Relaxed structures: Fm-3m LaS(100) on P4/mmm SrNb4O6(001)

1 cell of LaS(100) on 1 of SrNb4O6(001), with [01-1] along [100]; the film is strained by +0.4% and +0.4% in the plane and +0.1% along its normal. The learned potential PET-MAD placed the film on the substrate, for up to three pairs of terminations. DFT then relaxed up to 6 Å on each side of the interface, with the rest of the substrate held and the rest of the film rigid, and the same atoms of each slab alone.

The interface (4 La, 8 Nb, 12 O, 4 S and 2 Sr atoms), relaxed in r2SCAN+rVV10:
30
Lattice="4.162 0 0 0 4.162 0 0 0 40.32" pbc="T T F"
O 2.052 2.064 7.42
Sr 0.02 0.005 7.771
Nb 2.083 2.08 9.361
O 4.159 2.083 9.36
O 2.088 4.158 9.36
O 2.071 2.074 11.311
Sr 0.006 0.004 11.536
O 2.081 0 13.251
O 0 2.081 13.251
Nb 2.081 2.081 13.429
Nb 2.081 0 15.375
Nb 0 2.081 15.375
O 0 0 15.467
O 2.081 0 17.503
O 0.001 2.081 17.503
Nb 2.081 2.081 17.51
O 0.001 0 19.54
Nb 2.082 0.001 19.615
Nb 0 2.081 19.615
Nb 2.081 2.081 21.534
O 2.081 0 21.779
O 0 2.081 21.779
La 0.001 0 23.375
S 2.082 2.081 24.116
S 0.003 0.001 26.642
La 2.084 2.083 26.956
La 0.004 0.002 29.774
S 2.083 2.083 29.764
La 2.083 2.085 32.567
S 0.003 0.004 32.813

The strained slab of Fm-3m LaS(100) alone (4 La and 4 S atoms), relaxed in r2SCAN+rVV10:
8
Lattice="4.162 0 0 0 4.162 0 0 0 22.4" pbc="T T F"
S 2.088 2.09 6.708
La 0.007 0.009 6.97
La 2.089 2.089 9.749
S 0.009 0.008 9.759
La 0.01 0.007 12.661
S 2.089 2.088 12.652
La 2.089 2.089 15.454
S 0.009 0.008 15.7

The interface (4 La, 8 Nb, 12 O, 4 S and 2 Sr atoms), relaxed in r2SCAN+rVV10:
30
Lattice="4.162 0 0 0 4.162 0 0 0 40.32" pbc="T T F"
O 2.076 0.003 7.295
O 4.161 2.082 7.298
Nb 2.085 2.088 7.425
Nb 4.161 2.081 9.333
Nb 2.083 4.154 9.333
O 0.001 0.001 9.504
O 2.081 0 11.53
O 0 2.081 11.53
Nb 2.081 2.081 11.53
O 0 0 13.567
Nb 2.081 0 13.658
Nb 0 2.081 13.658
Nb 2.081 2.081 15.604
O 2.081 0 15.783
O 0 2.081 15.783
Sr 4.16 4.161 17.47
O 2.087 2.084 17.722
Nb 2.087 2.088 19.643
O 2.088 0.005 19.66
O 0.007 2.089 19.66
Sr 0.007 0.01 21.254
O 2.091 2.083 21.653
S 0.013 0.004 24.118
La 2.094 2.084 24.102
S 2.099 2.084 27.035
La 0.017 0.003 27.103
S 0.019 0.003 29.967
La 2.102 2.083 29.977
La 0.018 0.004 32.77
S 2.1 2.085 33.016
